Relaxed crystal structures

LiMgGaAlPbBi (P4/mmm), relaxed in r2SCAN:
{"group": "P4/mmm", "cell": {"a": 4.56, "c": 13.574}, "sites": [["Li", "2e", 0, 0.5, 0.5], ["Mg", "2g", 0, 0, 0.1409], ["Ga", "2h", 0.5, 0.5, 0.114], ["Al", "2f", 0, 0.5, 0], ["Pb", "2h", 0.5, 0.5, 0.3251], ["Bi", "2g", 0, 0, 0.3532]]}

LiMgGaAlPbBi (P3m1), relaxed in r2SCAN:
{"group": "P3m1", "cell": {"a": 4.538, "c": 9.224}, "sites": [["Bi", "1a", 0, 0, 0], ["Al", "1b", "1/3", "2/3", 0.1366], ["Ga", "1b", "1/3", "2/3", 0.4045], ["Pb", "1c", "2/3", "1/3", 0.5112], ["Li", "1b", "1/3", "2/3", 0.6735], ["Mg", "1c", "2/3", "1/3", 0.8404]]}

LiMgGaAlPbBi (P3m1), relaxed in r2SCAN:
{"group": "P3m1", "cell": {"a": 4.481, "c": 8.46}, "sites": [["Bi", "1a", 0, 0, 0], ["Al", "1b", "1/3", "2/3", 0.1494], ["Ga", "1b", "1/3", "2/3", 0.448], ["Pb", "1c", "2/3", "1/3", 0.5831], ["Mg", "1b", "1/3", "2/3", 0.784], ["Li", "1a", 0, 0, 0.3494]]}

LiMgGaAlPbBi (Pm), relaxed in r2SCAN:
{"group": "Pm", "cell": {"a": 4.841, "b": 4.76, "c": 25.694, "beta": 94.58}, "sites": [["Bi", "1a", 0, 0, 0], ["Li", "1b", 0.0261, 0.5, 0.066], ["Mg", "1a", 0.5287, 0, 0.0641], ["Bi", "1b", 0.5525, 0.5, 0.1318], ["Li", "1a", -0.4203, 0, 0.1975], ["Mg", "1b", 0.0803, 0.5, 0.1971], ["Bi", "1a", 0.108, 0, 0.2642], ["Li", "1b", 0.1434, 0.5, 0.3295], ["Mg", "1a", 0.6357, 0, 0.3293], ["Bi", "1b", 0.6747, 0.5, 0.3965], ["Li", "1a", -0.3105, 0, 0.467], ["Mg", "1b", 0.2142, 0.5, 0.4633], ["Ga", "1a", 0.1929, 0, 0.5306], ["Ga", "1b", 0.848, 0.5, 0.5403], ["Al", "1a", 0.711, 0, 0.5819], ["Al", "1b", 0.9143, 0.5, 0.6454], ["Al", "1a", 0.232, 0, 0.6392], ["Al", "1b", 0.3781, 0.5, 0.5833], ["Ga", "1a", 0.7502, 0, 0.6899], ["Ga", "1b", 0.4352, 0.5, 0.6893], ["Pb", "1a", -0.0366, 0, 0.7989], ["Pb", "1b", 0.4419, 0.5, 0.7995], ["Pb", "1a", 0.5407, 0, 0.892], ["Pb", "1b", 0.0425, 0.5, 0.9168]]}

LiMgGaAlPbBi (P3), relaxed in r2SCAN:
{"group": "P3", "cell": {"a": 4.862, "c": 43.145}, "sites": [["Li", "1c", "2/3", "1/3", 0.9774], ["Bi", "1a", 0, 0, -0.0015], ["Mg", "1b", "1/3", "2/3", 0.0227], ["Li", "1a", 0, 0, 0.0674], ["Bi", "1b", "1/3", "2/3", 0.0905], ["Mg", "1c", "2/3", "1/3", 0.1125], ["Li", "1b", "1/3", "2/3", 0.1583], ["Bi", "1c", "2/3", "1/3", 0.1805], ["Mg", "1a", 0, 0, 0.2027], ["Li", "1c", "2/3", "1/3", 0.2484], ["Bi", "1a", 0, 0, 0.2707], ["Mg", "1b", "1/3", "2/3", 0.2929], ["Li", "1a", 0, 0, 0.3386], ["Bi", "1b", "1/3", "2/3", 0.3608], ["Mg", "1c", "2/3", "1/3", 0.3832], ["Li", "1b", "1/3", "2/3", 0.4288], ["Bi", "1c", "2/3", "1/3", 0.4517], ["Mg", "1a", 0, 0, 0.4742], ["Ga", "3d", 0.3389, 0.0011, 0.5327], ["Al", "3d", 0.6677, -0.0005, 0.587], ["Al", "1a", 0, 0, 0.6404], ["Al", "1b", "1/3", "2/3", 0.6398], ["Al", "1c", "2/3", "1/3", 0.6399], ["Ga", "3d", 0.3413, -0.0005, 0.6941], ["Pb", "1a", 0, 0, 0.7528], ["Pb", "1c", "2/3", "1/3", 0.7895], ["Pb", "1b", "1/3", "2/3", 0.8233], ["Pb", "1a", 0, 0, 0.868], ["Pb", "1c", "2/3", "1/3", 0.9033], ["Pb", "1b", "1/3", "2/3", 0.9377]]}

LiMgGaAlPbBi (Pm), relaxed in r2SCAN:
{"group": "Pm", "cell": {"a": 4.792, "b": 4.742, "c": 26.463, "beta": 93.58}, "sites": [["Bi", "1a", 0, 0, 0], ["Li", "1b", 0.0201, 0.5, 0.0617], ["Mg", "1a", 0.5224, 0, 0.0646], ["Bi", "1b", 0.543, 0.5, 0.1287], ["Li", "1a", 0.5655, 0, 0.1941], ["Mg", "1b", 0.065, 0.5, 0.1925], ["Bi", "1a", 0.0872, 0, 0.2575], ["Li", "1b", 0.1109, 0.5, 0.3207], ["Mg", "1a", 0.6098, 0, 0.3231], ["Bi", "1b", 0.6335, 0.5, 0.3855], ["Mg", "1b", 0.1581, 0.5, 0.4465], ["Ga", "1a", 1.0072, 0, 0.509], ["Ga", "1b", 0.6804, 0.5, 0.5106], ["Al", "1a", 0.5282, 0, 0.5566], ["Al", "1b", 0.2075, 0.5, 0.5606], ["Al", "1a", 1.0474, 0, 0.6149], ["Al", "1b", 0.7271, 0.5, 0.6186], ["Ga", "1a", 0.5614, 0, 0.662], ["Ga", "1b", 0.2486, 0.5, 0.6681], ["Pb", "1a", 0.5108, 0, 0.7696], ["Pb", "1b", 0.0104, 0.5, 0.7671], ["Pb", "1a", -0.0319, 0, 0.8788], ["Pb", "1b", 0.4591, 0.5, 0.863], ["Li", "1a", 0.4843, 0, 0.9481]]}

LiMgGaAlPbBi (Pm), relaxed in r2SCAN:
{"group": "Pm", "cell": {"a": 4.878, "b": 4.791, "c": 74.124, "beta": 90.9}, "sites": [["Bi", "1a", 0, 0, 0], ["Li", "1b", 0.0005, 0.5, 0.0225], ["Mg", "1a", 0.5069, 0, 0.0219], ["Bi", "1b", 0.5043, 0.5, 0.0451], ["Li", "1a", 0.5094, 0, 0.0678], ["Mg", "1b", 0.0097, 0.5, 0.0677], ["Bi", "1a", 0.0148, 0, 0.0906], ["Li", "1b", 0.0201, 0.5, 0.1134], ["Mg", "1a", 0.5202, 0, 0.1131], ["Bi", "1b", 0.5255, 0.5, 0.1361], ["Li", "1a", 0.5309, 0, 0.1588], ["Mg", "1b", 0.0309, 0.5, 0.1586], ["Bi", "1a", 0.0363, 0, 0.1815], ["Li", "1b", 0.0417, 0.5, 0.2043], ["Mg", "1a", 0.5416, 0, 0.2041], ["Bi", "1b", 0.5471, 0.5, 0.227], ["Li", "1a", 0.5524, 0, 0.2498], ["Mg", "1b", 0.0524, 0.5, 0.2496], ["Bi", "1a", 0.0579, 0, 0.2725], ["Li", "1b", 0.0633, 0.5, 0.2952], ["Mg", "1a", 0.5632, 0, 0.295], ["Bi", "1b", 0.5687, 0.5, 0.318], ["Li", "1a", 0.5741, 0, 0.3407], ["Mg", "1b", 0.0741, 0.5, 0.3405], ["Bi", "1a", 0.0795, 0, 0.3634], ["Li", "1b", 0.0849, 0.5, 0.3862], ["Mg", "1a", 0.5849, 0, 0.386], ["Bi", "1b", 0.5904, 0.5, 0.4089], ["Li", "1a", 0.5955, 0, 0.4316], ["Mg", "1b", 0.0957, 0.5, 0.4314], ["Bi", "1a", 0.1009, 0, 0.4544], ["Li", "1b", 0.1144, 0.5, 0.4771], ["Mg", "1a", 0.6065, 0, 0.4769], ["Bi", "1b", 0.622, 0.5, 0.4999], ["Li", "1a", 0.6188, 0, 0.5245], ["Mg", "1b", 0.1398, 0.5, 0.5235], ["Ga", "1a", 0.1087, 0, 0.5462], ["Ga", "1b", 0.7113, 0.5, 0.5485], ["Ga", "1a", 0.6178, 0, 0.5646], ["Ga", "1b", 0.2267, 0.5, 0.5648], ["Ga", "1a", 0.1171, 0, 0.5843], ["Ga", "1b", 0.7457, 0.5, 0.5855], ["Al", "1a", 0.609, 0, 0.6029], ["Al", "1b", 0.2614, 0.5, 0.603], ["Al", "1a", 0.1096, 0, 0.6223], ["Al", "1b", 0.7754, 0.5, 0.6224], ["Al", "1a", 0.6126, 0, 0.6409], ["Al", "1b", 0.2823, 0.5, 0.6409], ["Al", "1a", 0.1176, 0, 0.66], ["Al", "1b", 0.7871, 0.5, 0.6602], ["Al", "1a", 0.624, 0, 0.6786], ["Al", "1b", 0.2908, 0.5, 0.6786], ["Al", "1a", 0.1335, 0, 0.698], ["Al", "1b", 0.7951, 0.5, 0.6981], ["Ga", "1a", 0.6426, 0, 0.7159], ["Ga", "1b", 0.294, 0.5, 0.7156], ["Ga", "1a", 0.1307, 0, 0.7373], ["Ga", "1b", 0.7947, 0.5, 0.7371], ["Ga", "1a", 0.6229, 0, 0.7557], ["Ga", "1b", 0.2993, 0.5, 0.7535], ["Pb", "1a", 0.9844, 0, 0.7883], ["Pb", "1b", 0.4998, 0.5, 0.7908], ["Pb", "1a", 0.5666, 0, 0.8249], ["Pb", "1b", 1.0589, 0.5, 0.8253], ["Pb", "1a", 1.0354, 0, 0.8609], ["Pb", "1b", 0.5358, 0.5, 0.8601], ["Pb", "1a", 0.572, 0, 0.8948], ["Pb", "1b", 0.0641, 0.5, 0.8973], ["Pb", "1a", 0.0441, 0, 0.9316], ["Pb", "1b", 0.5589, 0.5, 0.9313], ["Pb", "1a", 0.5707, 0, 0.9641], ["Pb", "1b", 0.0709, 0.5, 0.9712]]}

LiMgGaAlPbBi (Pm), relaxed in r2SCAN:
{"group": "Pm", "cell": {"a": 4.805, "b": 4.75, "c": 76.543, "beta": 91.46}, "sites": [["Bi", "1a", 0, 0, 0], ["Li", "1b", 0.0051, 0.5, 0.0222], ["Mg", "1a", 0.5104, 0, 0.0217], ["Bi", "1b", 0.5123, 0.5, 0.0443], ["Li", "1a", 0.521, 0, 0.0665], ["Mg", "1b", 0.0214, 0.5, 0.0664], ["Bi", "1a", 0.03, 0, 0.0887], ["Li", "1b", 0.039, 0.5, 0.1109], ["Mg", "1a", 0.539, 0, 0.1107], ["Bi", "1b", 0.548, 0.5, 0.1331], ["Li", "1a", 0.5569, 0, 0.1553], ["Mg", "1b", 0.0569, 0.5, 0.1551], ["Bi", "1a", 0.066, 0, 0.1775], ["Li", "1b", 0.075, 0.5, 0.1997], ["Mg", "1a", 0.5749, 0, 0.1995], ["Bi", "1b", 0.584, 0.5, 0.2219], ["Li", "1a", 0.593, 0, 0.244], ["Mg", "1b", 0.0929, 0.5, 0.2439], ["Bi", "1a", 0.102, 0, 0.2662], ["Li", "1b", 0.111, 0.5, 0.2884], ["Mg", "1a", 0.611, 0, 0.2883], ["Bi", "1b", 0.62, 0.5, 0.3106], ["Li", "1a", 0.629, 0, 0.3328], ["Mg", "1b", 0.129, 0.5, 0.3327], ["Bi", "1a", 0.138, 0, 0.355], ["Li", "1b", 0.147, 0.5, 0.3772], ["Mg", "1a", 0.647, 0, 0.377], ["Bi", "1b", 0.6561, 0.5, 0.3994], ["Li", "1a", 0.665, 0, 0.4216], ["Mg", "1b", 0.165, 0.5, 0.4214], ["Bi", "1a", 0.174, 0, 0.4438], ["Li", "1b", 0.1837, 0.5, 0.4659], ["Mg", "1a", 0.683, 0, 0.4658], ["Bi", "1b", 0.6928, 0.5, 0.4882], ["Li", "1a", 0.6995, 0, 0.5101], ["Mg", "1b", 0.2021, 0.5, 0.51], ["Ga", "1a", 0.2135, 0, 0.5313], ["Ga", "1b", 1.1691, 0.5, 0.5473], ["Ga", "1a", 0.7183, 0, 0.5471], ["Ga", "1b", 0.6704, 0.5, 0.5639], ["Ga", "1a", 0.821, 0, 0.5818], ["Ga", "1b", 0.1733, 0.5, 0.5823], ["Al", "1a", 0.318, 0, 0.5996], ["Al", "1b", 0.6609, 0.5, 0.6001], ["Al", "1a", 0.8273, 0, 0.6187], ["Al", "1b", 0.1621, 0.5, 0.6189], ["Al", "1a", 0.3359, 0, 0.6365], ["Al", "1b", 0.6697, 0.5, 0.637], ["Al", "1a", 0.8448, 0, 0.6558], ["Al", "1b", 0.1774, 0.5, 0.6558], ["Al", "1a", 0.3517, 0, 0.6734], ["Al", "1b", 0.6842, 0.5, 0.6735], ["Al", "1a", 0.8619, 0, 0.6927], ["Al", "1b", 0.1911, 0.5, 0.6928], ["Ga", "1a", 0.3748, 0, 0.7098], ["Ga", "1b", 0.6901, 0.5, 0.7097], ["Ga", "1a", 0.1825, 0, 0.7406], ["Ga", "1b", 0.9025, 0.5, 0.7404], ["Ga", "1a", 0.6881, 0, 0.7569], ["Ga", "1b", 0.4084, 0.5, 0.7554], ["Pb", "1a", 0.9455, 0, 0.7912], ["Pb", "1b", 0.4469, 0.5, 0.7929], ["Pb", "1a", 0.5517, 0, 0.8267], ["Pb", "1b", 1.0433, 0.5, 0.8282], ["Pb", "1a", 1.0103, 0, 0.8628], ["Pb", "1b", 0.5091, 0.5, 0.862], ["Pb", "1a", 0.5634, 0, 0.8964], ["Pb", "1b", 0.0586, 0.5, 0.8988], ["Pb", "1a", 0.0328, 0, 0.9329], ["Pb", "1b", 0.5474, 0.5, 0.9321], ["Pb", "1a", 0.5644, 0, 0.9644], ["Pb", "1b", 0.0661, 0.5, 0.9721]]}

LiMgGaAlPbBi (P21/m), relaxed in r2SCAN:
{"group": "P2_1/m", "cell": {"a": 4.828, "b": 4.753, "c": 76.271, "beta": 89.73}, "sites": [["Pb", "2e", 0.4885, 0.25, 0.017], ["Pb", "2e", -0.0087, 0.75, 0.018], ["Pb", "2e", 1.0044, 0.25, 0.0528], ["Pb", "2e", 0.5009, 0.75, 0.0522], ["Pb", "2e", 0.4932, 0.25, 0.0844], ["Pb", "2e", -0.006, 0.75, 0.0918], ["Bi", "2e", 1.0271, 0.25, 0.1201], ["Li", "2e", 1.0271, 0.75, 0.1425], ["Mg", "2e", 0.5247, 0.25, 0.1418], ["Bi", "2e", 0.5264, 0.75, 0.1646], ["Li", "2e", 0.5249, 0.25, 0.1867], ["Mg", "2e", 1.0247, 0.75, 0.1866], ["Bi", "2e", 1.0233, 0.25, 0.2091], ["Li", "2e", 1.0218, 0.75, 0.2312], ["Mg", "2e", 0.5217, 0.25, 0.231], ["Bi", "2e", 0.5201, 0.75, 0.2535], ["Li", "2e", 0.5185, 0.25, 0.2757], ["Mg", "2e", 1.0185, 0.75, 0.2755], ["Bi", "2e", 1.0169, 0.25, 0.298], ["Li", "2e", 1.0157, 0.75, 0.3201], ["Mg", "2e", 0.5153, 0.25, 0.32], ["Bi", "2e", 0.5143, 0.75, 0.3425], ["Li", "2e", 0.5098, 0.25, 0.3644], ["Mg", "2e", 1.0129, 0.75, 0.3643], ["Ga", "2e", 1.0123, 0.25, 0.3857], ["Ga", "2e", 0.9731, 0.75, 0.4017], ["Ga", "2e", 0.5088, 0.25, 0.4012], ["Ga", "2e", 0.4654, 0.75, 0.4182], ["Ga", "2e", 0.6008, 0.25, 0.4359], ["Ga", "2e", 0.9558, 0.75, 0.4363], ["Al", "2e", 0.0855, 0.25, 0.4535], ["Al", "2e", 0.4304, 0.75, 0.4542], ["Al", "2e", 0.5859, 0.25, 0.4724], ["Al", "2e", 0.9208, 0.75, 0.4727], ["Al", "2e", 0.0842, 0.25, 0.4904], ["Al", "2e", 0.416, 0.75, 0.4909]]}

LiMgGaAlPbBi (Pm), relaxed in r2SCAN:
{"group": "Pm", "cell": {"a": 4.761, "b": 4.726, "c": 83.826, "beta": 91.13}, "sites": [["Bi", "1a", 0, 0, 0], ["Li", "1b", 0.0131, 0.5, 0.0231], ["Mg", "1a", 0.51, 0, 0.0228], ["Bi", "1b", 0.5226, 0.5, 0.0437], ["Li", "1a", 0.5303, 0, 0.0641], ["Mg", "1b", 0.0298, 0.5, 0.064], ["Bi", "1a", 0.0374, 0, 0.0844], ["Li", "1b", 0.0445, 0.5, 0.1048], ["Mg", "1a", 0.5445, 0, 0.1047], ["Bi", "1b", 0.5516, 0.5, 0.1251], ["Li", "1a", 0.5586, 0, 0.1455], ["Mg", "1b", 0.0586, 0.5, 0.1454], ["Bi", "1a", 0.0657, 0, 0.1658], ["Li", "1b", 0.0728, 0.5, 0.1862], ["Mg", "1a", 0.5728, 0, 0.1861], ["Bi", "1b", 0.5799, 0.5, 0.2065], ["Li", "1a", 0.5869, 0, 0.2269], ["Mg", "1b", 0.0869, 0.5, 0.2268], ["Bi", "1a", 0.094, 0, 0.2472], ["Li", "1b", 0.1011, 0.5, 0.2676], ["Mg", "1a", 0.6011, 0, 0.2675], ["Bi", "1b", 0.6082, 0.5, 0.2879], ["Li", "1a", 0.6152, 0, 0.3083], ["Mg", "1b", 0.1152, 0.5, 0.3082], ["Bi", "1a", 0.1223, 0, 0.3287], ["Li", "1b", 0.1293, 0.5, 0.349], ["Mg", "1a", 0.6293, 0, 0.3489], ["Bi", "1b", 0.6364, 0.5, 0.3694], ["Li", "1a", 0.6434, 0, 0.3897], ["Mg", "1b", 0.1434, 0.5, 0.3896], ["Bi", "1a", 0.1505, 0, 0.4101], ["Li", "1b", 0.1575, 0.5, 0.4304], ["Mg", "1a", 0.6575, 0, 0.4303], ["Bi", "1b", 0.6646, 0.5, 0.4508], ["Li", "1a", 0.6724, 0, 0.4711], ["Mg", "1b", 0.1716, 0.5, 0.4711], ["Bi", "1a", 0.1796, 0, 0.4915], ["Li", "1b", 0.1863, 0.5, 0.5116], ["Mg", "1a", 0.6872, 0, 0.5116], ["Ga", "1b", 0.7002, 0.5, 0.5305], ["Ga", "1a", 0.6225, 0, 0.5458], ["Ga", "1b", 0.1992, 0.5, 0.5456], ["Al", "1a", 0.1271, 0, 0.5614], ["Al", "1a", 0.6317, 0, 0.5779], ["Al", "1b", 0.2921, 0.5, 0.5773], ["Al", "1a", 0.1297, 0, 0.5944], ["Al", "1b", 0.7886, 0.5, 0.594], ["Al", "1a", 0.6321, 0, 0.6116], ["Al", "1b", 0.2954, 0.5, 0.6115], ["Al", "1a", 0.1365, 0, 0.6288], ["Al", "1b", 0.8018, 0.5, 0.6286], ["Al", "1a", 0.6421, 0, 0.6451], ["Al", "1b", 0.3077, 0.5, 0.6451], ["Al", "1a", 0.1453, 0, 0.6628], ["Al", "1b", 0.8116, 0.5, 0.6629], ["Ga", "1a", 0.6446, 0, 0.6787], ["Ga", "1b", 0.3201, 0.5, 0.6787], ["Ga", "1a", 0.8385, 0, 0.7069], ["Ga", "1b", 0.1358, 0.5, 0.7068], ["Ga", "1a", 0.3444, 0, 0.722], ["Ga", "1b", 0.6402, 0.5, 0.7218], ["Ga", "1a", 0.1422, 0, 0.7499], ["Ga", "1b", 0.8504, 0.5, 0.7498], ["Ga", "1a", 0.6468, 0, 0.7654], ["Ga", "1b", 0.354, 0.5, 0.7644], ["Pb", "1a", 0.8919, 0, 0.7971], ["Pb", "1b", 0.3912, 0.5, 0.7983], ["Pb", "1a", 0.5139, 0, 0.8299], ["Pb", "1b", 1.0126, 0.5, 0.8313], ["Pb", "1a", 0.9761, 0, 0.8628], ["Pb", "1b", 0.4738, 0.5, 0.8629], ["Pb", "1a", 0.537, 0, 0.8945], ["Pb", "1b", 1.0378, 0.5, 0.8955], ["Pb", "1a", 1.0082, 0, 0.928], ["Pb", "1b", 0.5031, 0.5, 0.928], ["Pb", "1a", 0.5583, 0, 0.959], ["Pb", "1b", 0.0603, 0.5, 0.9585], ["Pb", "1b", 0.4486, 0.5, 0.9918]]}

LiMgGaAlPbBi (P-1), relaxed in r2SCAN:
{"group": "P-1", "cell": {"a": 4.855, "b": 4.859, "c": 43.459, "alpha": 90.86, "beta": 91.14, "gamma": 119.99}, "sites": [["Li", "2i", 0.0226, 0.0205, 0.0678], ["Li", "2i", 0.3704, 0.7006, 0.1124], ["Li", "2i", 0.4157, 0.7441, 0.2495], ["Mg", "2i", 0.0667, 0.0619, 0.203], ["Mg", "2i", 0.2815, 0.6191, 0.8425], ["Mg", "2i", 0.3256, 0.6598, 0.977], ["Ga", "2i", 0.1505, 0.8193, 0.4188], ["Ga", "2i", 0.1924, 0.8661, 0.5809], ["Ga", "2i", 0.4644, 0.4768, 0.4189], ["Al", "2i", 0.157, 0.492, 0.4733], ["Al", "2i", 0.1755, 0.1754, 0.5263], ["Al", "2i", 0.4919, 0.16, 0.4735], ["Pb", "2i", 0.0975, 0.0968, 0.2903], ["Pb", "2i", 0.2146, 0.5492, 0.6409], ["Pb", "2i", 0.4405, 0.7702, 0.3228], ["Bi", "2i", 0.0444, 0.0407, 0.1349], ["Bi", "2i", 0.2589, 0.5976, 0.7737], ["Bi", "2i", 0.3484, 0.6803, 0.0452]]}
